Relaxed structures from a DFT study of an O vacancy in a stack of amorphous Al2O3 between TiN(001) electrodes with 5.2 more O per nm²

They can include metastable forms and reference structures, such as a clean host or a free molecule. Learned potentials proposed many of the starting structures, and made any amorphous part.

A periodic cell (Al68N65O113Ti65), relaxed in r2SCAN:
311
Lattice="10.79 0 0 0 10.79 0 0.1492 -0.0123 27.499" pbc="T T T"
Ti 8.837 4.14 -0.002
N 0.986 0.535 0.131
N 5.165 1.312 0.148
N 9.321 2.172 0.128
N 2.686 2.974 0.137
N 6.819 3.813 0.14
N 0.18 4.604 0.099
Ti 2.331 5.026 0.068
N 4.339 5.457 0.084
N 8.499 6.348 0.111
Ti 10.631 6.844 0.085
Ti 8.078 8.482 0.062
N 7.642 10.456 0.141
N 1.852 7.152 0.229
N 5.958 7.953 0.191
N 10.132 8.836 0.179
N 3.509 9.608 0.199
N 8.893 4.229 2.137
N 9.725 0.094 2.194
Ti 0.999 0.527 2.222
N 3.092 0.907 2.202
Ti 5.166 1.333 2.207
N 7.234 1.738 2.202
Ti 9.317 2.123 2.214
N 0.605 2.568 2.172
Ti 2.71 2.964 2.216
N 4.75 3.392 2.226
Ti 6.782 3.789 2.209
Ti 0.201 4.599 2.181
N 2.266 5.05 2.177
Ti 4.347 5.457 2.23
N 6.405 5.888 2.161
Ti 8.471 6.317 2.188
N 10.563 6.728 2.182
Ti 1.881 7.152 2.247
N 3.92 7.544 2.221
Ti 5.949 7.969 2.221
N 8.061 8.394 2.177
N 1.432 9.229 2.217
Ti 3.507 9.631 2.233
N 5.576 10.044 2.21
Ti 7.649 10.478 2.232
Ti 10.147 8.857 2.256
Ti 9.737 0.086 4.33
N 1.016 0.493 4.319
Ti 3.095 0.892 4.348
N 5.169 1.317 4.318
Ti 7.242 1.736 4.349
N 9.319 2.148 4.308
Ti 0.608 2.571 4.336
N 2.676 2.98 4.311
N 6.823 3.811 4.314
Ti 8.905 4.233 4.342
N 0.19 4.645 4.296
Ti 2.256 5.062 4.303
N 4.338 5.469 4.341
Ti 6.413 5.883 4.306
N 8.486 6.307 4.306
Ti 10.556 6.72 4.287
N 1.845 7.135 4.341
N 5.995 7.962 4.331
Ti 8.066 8.379 4.312
N 10.144 8.799 4.348
Ti 1.431 9.203 4.328
N 3.505 9.618 4.329
N 7.659 10.455 4.334
Ti 4.757 3.391 4.373
Ti 3.92 7.553 4.367
Ti 5.576 10.035 4.35
Ti 1.008 0.462 6.426
Ti 5.182 1.294 6.417
Ti 9.353 2.092 6.402
Ti 2.671 2.978 6.408
Ti 6.799 3.825 6.428
N 8.913 4.228 6.442
Ti 0.219 4.676 6.396
Ti 8.513 6.368 6.406
N 10.552 6.724 6.435
Ti 6.023 7.957 6.428
Ti 3.5 9.599 6.418
Ti 7.687 10.428 6.434
N 9.74 0.066 6.473
N 3.093 0.891 6.475
N 7.257 1.73 6.486
N 0.608 2.57 6.466
N 4.744 3.39 6.483
N 2.257 5.062 6.475
Ti 4.316 5.485 6.461
N 6.422 5.888 6.479
Ti 1.796 7.137 6.453
N 3.923 7.543 6.498
N 8.077 8.385 6.498
Ti 10.139 8.8 6.465
N 1.425 9.199 6.47
N 5.593 10.026 6.482
Ti 8.96 4.207 8.373
N 1.048 0.479 8.477
N 5.175 1.311 8.492
N 9.353 2.177 8.493
N 2.678 2.963 8.469
N 6.863 3.812 8.512
N 0.167 4.668 8.549
N 4.347 5.476 8.536
N 8.481 6.303 8.516
N 1.799 7.115 8.482
N 6.027 7.941 8.513
N 3.513 9.597 8.491
Ti 3.089 0.838 8.62
Ti 7.281 1.701 8.617
Ti 4.657 3.319 8.556
Ti 3.965 7.587 8.641
N 10.116 8.79 8.561
N 7.679 10.468 8.564
Ti 0.661 2.561 8.68
Ti 2.164 5.108 8.723
Ti 6.51 5.898 8.691
Ti 5.58 10.038 8.711
Ti 8.029 8.438 8.845
Ti 1.424 9.164 8.8
Ti 9.803 0.109 8.895
Ti 10.445 6.736 9.005
O 7.262 2.103 10.482
O 0.867 2.569 10.544
O 4.709 3.578 10.512
O 2.484 5.186 10.52
O 6.338 5.486 10.531
O 3.942 7.301 10.535
O 1.571 8.972 10.516
O 5.532 9.902 10.537
O 10.031 0.241 10.597
O 3.19 0.833 10.555
Al 4.378 5.518 10.738
O 10.092 6.799 10.732
Al 6.457 3.68 10.828
O 7.876 8.493 10.803
Al 2.643 8.061 11.542
Al 4.385 0.06 11.687
Al 2.31 1.857 11.705
Al 9.199 7.877 11.836
Al 6.802 9.62 11.908
Al 10.671 2.782 11.98
Al 7.304 1.483 12.191
O 2.708 3.442 12.319
Al 1.882 5.019 12.259
O 3.562 9.357 12.349
O 8.205 10.677 12.332
Al 9.994 10.751 12.38
O 5.936 0.366 12.5
O 9.036 2.319 12.462
O 6.297 3.077 12.543
O 0.195 4.42 12.508
O 4.507 5.284 12.512
O 10.405 9.024 12.48
O 0.867 1.278 12.645
O 1.949 6.792 12.551
Al 4.474 3.409 12.744
O 3.822 1.398 12.88
O 6.009 8.609 13.242
O 8.575 7.797 13.537
Al 4.349 8.779 13.816
O 10.073 0.348 14.194
Al 9.073 2.682 14.198
Al 10.376 8.364 14.163
O 8.883 4.418 14.301
Al 4.788 5.685 14.288
Al 10.756 4.69 14.381
O 1.884 4.973 14.354
O 10.681 6.569 14.431
Al 1.906 6.883 14.436
O 3.784 7.204 14.4
O 1.423 8.665 14.389
Al 0.851 1.298 14.545
O 4.399 3.897 14.521
O 6.497 6.172 14.543
Al 7.08 8.007 14.534
O 10.762 2.83 14.625
Al 3.924 1.061 14.66
O 2.481 2.066 14.882
O 3.774 10.081 14.916
O 7.995 1.604 15.021
Al 2.796 3.743 15.286
Al 7.752 5.223 15.325
O 7.402 9.734 15.328
Al 8.873 10.688 15.416
O 9.853 9.022 15.741
Al 2.21 9.539 15.664
O 1.309 0.214 15.911
O 5.138 1.504 15.877
Al 6.703 2.258 15.968
O 6.943 3.965 16.243
O 1.474 6.912 16.212
O 6.039 8.008 16.197
O 8.652 6.381 16.34
Al 10.496 6.513 16.283
O 10.686 4.758 16.358
O 4.325 5.564 16.507
O 2.335 3.724 17.028
Al 6.872 9.38 16.985
O 8.916 0.133 17.249
Al 5.42 6.703 17.164
O 2.776 8.838 17.207
Al 0.598 3.68 17.525
Al 9.78 9.251 17.525
O 10.811 1.998 17.564
Al 1.311 0.716 17.667
O 6.906 1.896 17.712
O 3.25 0.9 17.819
Al 5.051 1.441 17.816
Al 1.69 7.462 17.834
Al 3.592 4.716 17.906
O 10.489 7.474 17.893
Al 8.239 6.763 18.029
O 8.106 8.54 17.976
O 0.558 9.896 18.035
O 5.627 10.224 17.985
Al 6.828 3.836 18.13
O 6.707 5.863 18.1
O 4.842 3.35 18.159
Al 4.117 9.254 18.22
Al 9.029 1.689 18.273
O 8.695 3.529 18.353
O 2.325 5.919 18.488
O 4.7 7.601 18.509
O 0.347 3.991 19.326
O 9.14 6.163 19.485
O 1.447 0.733 19.563
Al 3.179 1.037 19.626
O 1.42 7.873 19.645
O 5.003 1.284 19.746
Al 9.412 4.405 19.69
O 4.291 5.283 19.773
Al 0.925 9.8 19.797
O 3.708 9.919 19.818
O 6.598 3.802 19.889
Al 10.422 7.425 19.901
O 9.194 1.239 20.029
Al 4.835 3.366 20.139
Al 5.248 6.901 20.112
O 9.968 9.217 20.057
O 3.039 2.791 20.172
Al 2.726 6.307 20.175
Al 5.626 10.323 20.254
O 6.187 8.531 20.379
Al 1.506 3.496 20.631
Al 8.813 10.341 21.008
O 3.732 7.477 21.092
O 7.086 0.17 21.18
O 1.841 5.159 21.204
O 8.881 3.885 21.306
O 6.526 6.205 21.255
O 1.646 9.789 21.431
Al 6.893 4.389 21.527
Al 9.624 2.124 21.648
O 10.628 6.863 21.64
Al 3.37 9.181 21.626
O 0.541 2.677 21.85
Al 6.958 7.853 21.81
O 5.328 3.469 21.916
O 4.88 10.107 21.935
O 8.479 8.696 22.023
O 9.881 0.329 22.241
Al 0.924 5.773 22.545
Al 6.026 0.402 22.696
Al 0.647 10.455 22.746
Al 9.733 7.798 22.875
O 7.28 4.638 23.273
O 4.714 1.38 23.433
O 9.025 2.451 23.396
O 2.752 3.508 23.431
O 1.621 0.924 23.524
Al 4.492 3.329 23.535
O 6.414 7.738 23.51
O 0.215 8.875 23.497
O 3.025 9.44 23.474
Al 1.234 2.717 23.618
Al 9.004 4.324 23.65
O 0.134 4.57 23.607
O 2.002 6.73 23.569
O 9.012 6.443 23.725
O 4.68 5.292 23.793
O 7.337 10.63 23.797
Al 3.293 0.384 23.987
Al 6.281 5.951 23.983
Al 1.815 8.376 24.222
Al 8.53 1.077 24.442
Al 3.246 5.879 24.564
Al 6.959 9.047 24.636
O 9.726 0.253 25.449
O 0.697 2.874 25.433
O 4.881 3.313 25.392
O 9.202 4.516 25.522
Al 0.348 4.755 25.504
Al 8.757 6.474 25.52
O 3.792 7.303 25.508
O 7.452 1.814 25.611
O 6.917 6.014 25.62
O 8.243 8.292 25.609
O 5.681 9.716 25.612
O 3.261 0.759 25.668
O 2.151 5.086 25.685
O 10.638 6.548 25.745
O 1.579 9.101 25.748
Ti 4.905 3.356 27.101
Ti 9.876 0.096 27.207
Ti 7.349 1.709 27.338
Ti 0.769 2.505 27.271
Ti 4.008 7.536 27.256
Ti 3.256 0.899 27.379
Ti 5.668 9.989 27.35
Ti 6.496 5.899 27.484
Ti 1.58 9.25 27.465
